Relaxed structures: Pm-3m HfIr3(110) on R-3m Sb(0001)

4 cells of HfIr3(110) on 5 of Sb(0001), with [001] along [10-10]; the film is strained by −2.5% and −4.5% in the plane and +2.6% along its normal. The learned potential PET-MAD placed the film on the substrate, for up to three pairs of terminations. DFT then relaxed up to 6 Å on each side of the interface, with the rest of the substrate held and the rest of the film rigid, and the same atoms of each slab alone.

The interface (20 Hf, 60 Ir and 40 Sb atoms), relaxed in r2SCAN+rVV10:
120
Lattice="0 7.4992 0 -10.8241 -3.7496 0 0 0 40.96" pbc="T T F"
Sb -8.659 0.005 6.638
Sb -4.329 0.005 6.638
Sb 0.001 0.005 6.638
Sb -6.494 3.755 6.638
Sb -2.164 3.755 6.638
Sb -8.656 -2.495 8.14
Sb -10.821 1.255 8.14
Sb -6.492 1.255 8.14
Sb -2.162 1.255 8.14
Sb -4.327 5.004 8.14
Sb -10.819 -1.246 10.46
Sb -6.49 -1.246 10.46
Sb -8.654 2.503 10.46
Sb -4.325 2.503 10.46
Sb -2.16 6.253 10.46
Sb -8.659 0 11.949
Sb -4.33 0 11.949
Sb 0 0 11.949
Sb -6.495 3.75 11.949
Sb -2.165 3.75 11.949
Sb -8.659 -2.5 14.211
Sb -6.495 1.25 14.211
Sb -2.165 1.25 14.211
Sb -4.33 4.999 14.211
Sb 0 4.999 14.211
Sb -6.483 -1.233 15.706
Sb -4.361 2.486 15.743
Sb -0.007 2.519 15.697
Sb -2.127 6.229 15.729
Sb -8.668 2.516 15.895
Sb -0.042 0.103 17.626
Sb -6.487 3.806 17.636
Sb -8.692 0.433 19.237
Sb -3.261 0.371 19.24
Sb -3.239 4.799 19.241
Sb -8.676 -2.553 19.277
Sb -0.732 2.606 20.042
Sb -5.892 -1.13 20.068
Sb -5.946 2.599 20.18
Sb -0.472 6.34 20.179
Ir -7.361 0.733 21.54
Ir -9.975 -2.999 21.601
Ir -9.983 0.706 21.55
Ir -1.944 0.697 21.554
Ir -4.559 0.751 21.58
Ir -7.363 4.459 21.609
Ir -4.568 4.48 21.564
Ir -1.949 4.491 21.581
Ir -8.662 -1.128 23.015
Hf -5.965 -1.142 23.048
Ir -8.675 2.596 22.99
Ir -3.245 2.61 23.006
Ir -3.273 6.357 23.021
Hf -5.968 2.609 23.108
Hf -0.542 2.6 23.05
Hf -0.557 6.358 23.105
Ir -10.012 -3.015 24.47
Ir -10.015 0.724 24.467
Ir -7.326 0.731 24.468
Ir -4.602 0.735 24.46
Ir -1.909 0.74 24.465
Ir -7.325 4.486 24.469
Ir -4.603 4.479 24.466
Ir -1.91 4.477 24.467
Hf -8.667 -1.141 25.887
Ir -5.962 -1.14 25.881
Hf -8.671 2.607 25.872
Ir -5.962 2.609 25.888
Hf -3.256 2.608 25.881
Ir -0.548 2.607 25.885
Hf -3.258 6.358 25.874
Ir -0.555 6.356 25.886
Ir -10.022 -3.016 27.312
Ir -10.022 0.734 27.312
Ir -7.315 0.733 27.313
Ir -4.61 0.734 27.312
Ir -1.903 0.733 27.313
Ir -7.315 4.482 27.313
Ir -4.61 4.484 27.312
Ir -1.903 4.482 27.313
Ir -8.67 -1.141 28.737
Hf -5.963 -1.142 28.737
Ir -8.67 2.609 28.737
Hf -5.963 2.608 28.737
Ir -3.258 2.609 28.737
Hf -0.551 2.608 28.737
Ir -3.258 6.358 28.737
Hf -0.551 6.358 28.737
Ir -10.028 -3.017 30.152
Ir -10.028 0.733 30.152
Ir -7.307 0.733 30.154
Ir -4.616 0.733 30.152
Ir -1.895 0.733 30.154
Ir -7.307 4.482 30.154
Ir -4.616 4.483 30.152
Ir -1.895 4.482 30.154
Hf -8.671 -1.141 31.564
Ir -5.961 -1.142 31.625
Hf -8.671 2.608 31.564
Ir -5.961 2.607 31.625
Hf -3.259 2.608 31.564
Ir -0.549 2.607 31.625
Hf -3.259 6.358 31.564
Ir -0.549 6.357 31.625
Ir -10.016 -3.019 33.046
Ir -10.016 0.731 33.046
Ir -7.318 0.731 33.039
Ir -4.604 0.731 33.046
Ir -1.906 0.731 33.039
Ir -7.318 4.48 33.039
Ir -4.604 4.48 33.046
Ir -1.906 4.48 33.039
Ir -8.668 -1.143 34.356
Hf -5.964 -1.143 34.365
Ir -8.668 2.606 34.356
Hf -5.964 2.607 34.365
Ir -3.256 2.606 34.356
Hf -0.552 2.607 34.365
Ir -3.256 6.356 34.356
Hf -0.552 6.356 34.365

The strained slab of Pm-3m HfIr3(110) alone (20 Hf and 60 Ir atoms), relaxed in r2SCAN+rVV10:
80
Lattice="0 7.4992 0 -10.8241 -3.7496 0 0 0 25.92" pbc="T T F"
Ir -10.027 -2.993 6.619
Ir -7.314 0.745 6.619
Ir -1.902 0.745 6.619
Ir -10.028 0.757 6.619
Ir -4.615 0.757 6.619
Ir -7.314 4.494 6.619
Ir -4.615 4.506 6.619
Ir -1.902 4.494 6.619
Ir -8.671 -1.124 7.942
Hf -5.965 -1.124 7.943
Ir -3.259 -1.124 7.942
Ir -8.671 2.625 7.942
Hf -5.965 2.625 7.943
Ir -3.259 2.625 7.942
Hf -0.553 2.625 7.943
Hf -0.553 6.375 7.943
Ir -10.024 -3.001 9.365
Ir -10.024 0.748 9.365
Ir -4.612 0.748 9.365
Ir -7.317 0.753 9.365
Ir -1.905 0.753 9.365
Ir -7.317 4.503 9.365
Ir -4.612 4.498 9.365
Ir -1.905 4.503 9.365
Hf -8.671 -1.124 10.805
Ir -5.965 -1.124 10.794
Hf -3.258 -1.124 10.805
Hf -8.67 2.625 10.805
Ir -5.965 2.625 10.794
Hf -3.258 2.625 10.805
Ir -0.552 2.625 10.794
Ir -0.552 6.375 10.794
Ir -10.024 -2.998 12.215
Ir -7.317 0.75 12.216
Ir -1.905 0.75 12.216
Ir -10.024 0.751 12.215
Ir -4.612 0.751 12.215
Ir -7.317 4.5 12.216
Ir -4.612 4.501 12.215
Ir -1.905 4.5 12.216
Ir -8.672 -1.124 13.639
Hf -5.965 -1.124 13.64
Ir -3.26 -1.124 13.639
Ir -8.672 2.626 13.639
Hf -5.965 2.625 13.64
Ir -3.26 2.626 13.639
Hf -0.553 2.625 13.64
Hf -0.553 6.375 13.64
Ir -10.03 -2.999 15.056
Ir -7.309 0.75 15.057
Ir -1.897 0.75 15.057
Ir -10.03 0.75 15.056
Ir -4.618 0.75 15.056
Ir -7.309 4.499 15.057
Ir -4.618 4.5 15.056
Ir -1.897 4.499 15.057
Hf -8.672 -1.124 16.467
Ir -5.963 -1.125 16.528
Hf -3.26 -1.124 16.467
Hf -8.672 2.625 16.467
Ir -5.963 2.624 16.528
Hf -3.26 2.625 16.467
Ir -0.551 2.624 16.528
Ir -0.551 6.374 16.528
Ir -10.018 -3.002 17.949
Ir -10.018 0.748 17.949
Ir -7.32 0.748 17.942
Ir -4.606 0.748 17.949
Ir -1.908 0.748 17.942
Ir -7.32 4.497 17.942
Ir -4.606 4.497 17.949
Ir -1.908 4.497 17.942
Ir -8.669 -1.126 19.259
Hf -5.966 -1.126 19.268
Ir -3.257 -1.126 19.259
Ir -8.669 2.623 19.259
Hf -5.966 2.624 19.268
Ir -3.257 2.623 19.259
Hf -0.554 2.624 19.268
Hf -0.554 6.373 19.268

The interface (20 Hf, 60 Ir and 40 Sb atoms), relaxed in r2SCAN+rVV10:
120
Lattice="0 7.4992 0 -10.8241 -3.7496 0 0 0 40.96" pbc="T T F"
Sb -8.659 0.005 6.743
Sb -4.329 0.005 6.743
Sb 0.001 0.005 6.743
Sb -6.494 3.755 6.743
Sb -2.164 3.755 6.743
Sb -8.656 -2.495 8.244
Sb -10.821 1.255 8.244
Sb -6.492 1.255 8.244
Sb -2.162 1.255 8.244
Sb -4.327 5.004 8.244
Sb -10.819 -1.246 10.564
Sb -6.49 -1.246 10.564
Sb -8.654 2.503 10.564
Sb -4.325 2.503 10.564
Sb -2.16 6.253 10.564
Sb -8.659 0 12.053
Sb -4.33 0 12.053
Sb 0 0 12.053
Sb -6.495 3.75 12.053
Sb -2.165 3.75 12.053
Sb -8.659 -2.5 14.315
Sb -6.495 1.25 14.315
Sb -2.165 1.25 14.315
Sb -4.33 4.999 14.315
Sb 0 4.999 14.315
Sb -10.821 -1.256 15.767
Sb -6.431 -1.405 15.933
Sb -4.386 2.349 15.921
Sb -2.248 6.216 15.949
Sb -8.586 2.457 15.955
Sb -8.69 0.027 17.726
Sb -2.16 3.812 17.737
Sb -4.449 0.047 17.947
Sb -6.405 3.772 17.935
Sb -0.005 0.193 18.245
Sb -0.002 4.872 19.148
Sb -8.458 -2.784 19.896
Sb -7.047 1.013 19.886
Sb -2.371 0.971 19.909
Sb -3.818 4.777 19.872
Ir -8.126 -0.802 21.534
Ir -2.729 2.963 21.53
Hf -5.421 -0.863 21.627
Ir -8.138 2.793 21.579
Hf -5.432 2.885 21.625
Hf -0.014 2.941 21.613
Ir -2.713 6.536 21.579
Hf -0.013 6.617 21.591
Ir -4.051 1.005 22.939
Ir -6.799 4.758 22.941
Ir -9.483 -2.745 22.961
Ir -9.473 1.006 23.018
Ir -6.784 0.999 23.042
Ir -1.368 1.011 22.952
Ir -4.071 4.744 23.043
Ir -1.379 4.762 23.024
Hf -8.136 -0.885 24.448
Ir -5.421 -0.867 24.4
Ir -5.433 2.879 24.402
Hf -2.719 2.865 24.447
Ir -0.017 2.87 24.391
Ir -0.016 6.642 24.397
Hf -2.719 -0.852 24.462
Hf -8.136 2.894 24.463
Ir -9.491 -2.739 25.855
Ir -9.489 1.008 25.858
Ir -6.777 1 25.851
Ir -4.079 1.012 25.864
Ir -1.364 1.007 25.856
Ir -6.777 4.755 25.862
Ir -4.079 4.757 25.851
Ir -1.367 4.752 25.858
Ir -8.134 -0.867 27.282
Hf -5.428 -0.868 27.283
Ir -2.723 -0.867 27.282
Ir -8.134 2.882 27.282
Hf -5.428 2.881 27.283
Ir -2.723 2.882 27.282
Hf -0.016 2.881 27.283
Hf -0.016 6.631 27.283
Ir -9.486 -2.743 28.707
Ir -9.486 1.006 28.707
Ir -6.78 1.008 28.707
Ir -4.074 1.006 28.707
Ir -1.368 1.007 28.707
Ir -6.78 4.757 28.707
Ir -4.074 4.756 28.707
Ir -1.368 4.757 28.707
Hf -8.135 -0.868 30.117
Ir -5.427 -0.868 30.114
Hf -2.723 -0.868 30.117
Hf -8.135 2.882 30.117
Ir -5.427 2.882 30.114
Hf -2.723 2.882 30.117
Ir -0.015 2.882 30.114
Ir -0.015 6.631 30.114
Ir -9.486 -2.743 31.539
Ir -9.486 1.007 31.539
Ir -6.779 1.005 31.537
Ir -4.074 1.007 31.539
Ir -1.367 1.005 31.537
Ir -6.779 4.755 31.537
Ir -4.074 4.756 31.539
Ir -1.367 4.755 31.537
Hf -5.428 -0.868 32.946
Hf -5.428 2.881 32.946
Hf -0.016 2.881 32.946
Hf -0.016 6.631 32.946
Ir -8.133 -0.868 33.002
Ir -2.721 -0.868 33.002
Ir -8.133 2.882 33.002
Ir -2.721 2.882 33.002
Ir -9.471 -2.746 34.269
Ir -9.471 1.004 34.269
Ir -6.789 1.007 34.269
Ir -4.059 1.004 34.269
Ir -1.377 1.007 34.269
Ir -6.789 4.756 34.269
Ir -4.059 4.753 34.269
Ir -1.377 4.756 34.269

The strained slab of Pm-3m HfIr3(110) alone (20 Hf and 60 Ir atoms), relaxed in r2SCAN+rVV10:
80
Lattice="0 7.4992 0 -10.8241 -3.7496 0 0 0 25.92" pbc="T T F"
Hf -5.435 -0.827 6.645
Hf -5.435 2.923 6.645
Hf -0.023 2.923 6.645
Hf -0.023 6.672 6.645
Ir -8.141 -0.827 6.665
Ir -2.729 -0.827 6.665
Ir -8.141 2.923 6.665
Ir -2.729 2.923 6.665
Ir -9.483 -2.697 7.951
Ir -6.799 1.044 7.951
Ir -1.387 1.044 7.951
Ir -9.483 1.052 7.951
Ir -4.071 1.052 7.951
Ir -6.799 4.793 7.951
Ir -4.071 4.802 7.951
Ir -1.387 4.793 7.951
Ir -5.435 -0.827 9.377
Ir -5.435 2.923 9.377
Ir -0.023 2.923 9.377
Ir -0.023 6.672 9.377
Hf -8.141 -0.827 9.463
Hf -2.729 -0.827 9.463
Hf -8.141 2.923 9.463
Hf -2.729 2.923 9.463
Ir -9.5 -2.702 10.861
Ir -9.5 1.048 10.861
Ir -6.782 1.048 10.861
Ir -4.088 1.048 10.861
Ir -1.37 1.048 10.861
Ir -6.782 4.798 10.861
Ir -4.088 4.797 10.861
Ir -1.37 4.798 10.861
Ir -8.142 -0.826 12.282
Hf -5.435 -0.827 12.283
Ir -2.73 -0.826 12.282
Ir -8.142 2.923 12.282
Hf -5.435 2.922 12.283
Ir -2.73 2.923 12.282
Hf -0.023 2.922 12.283
Hf -0.023 6.672 12.283
Ir -9.493 -2.702 13.707
Ir -9.493 1.047 13.707
Ir -6.788 1.048 13.707
Ir -4.081 1.047 13.707
Ir -1.375 1.048 13.707
Ir -6.788 4.798 13.707
Ir -4.081 4.797 13.707
Ir -1.375 4.798 13.707
Hf -8.142 -0.827 15.117
Ir -5.434 -0.827 15.114
Hf -2.73 -0.827 15.117
Hf -8.142 2.923 15.117
Ir -5.434 2.923 15.114
Hf -2.73 2.923 15.117
Ir -0.022 2.923 15.114
Ir -0.022 6.672 15.114
Ir -9.493 -2.702 16.539
Ir -9.493 1.048 16.539
Ir -6.786 1.046 16.537
Ir -4.081 1.048 16.539
Ir -1.374 1.046 16.537
Ir -6.786 4.796 16.537
Ir -4.081 4.797 16.539
Ir -1.374 4.796 16.537
Hf -5.435 -0.827 17.946
Hf -5.435 2.922 17.946
Hf -0.023 2.922 17.946
Hf -0.023 6.672 17.946
Ir -8.14 -0.827 18.002
Ir -2.728 -0.827 18.002
Ir -8.14 2.923 18.002
Ir -2.728 2.923 18.002
Ir -9.478 -2.705 19.268
Ir -9.478 1.045 19.268
Ir -6.796 1.048 19.269
Ir -4.066 1.045 19.268
Ir -1.384 1.048 19.269
Ir -6.796 4.797 19.269
Ir -4.066 4.794 19.268
Ir -1.384 4.798 19.269
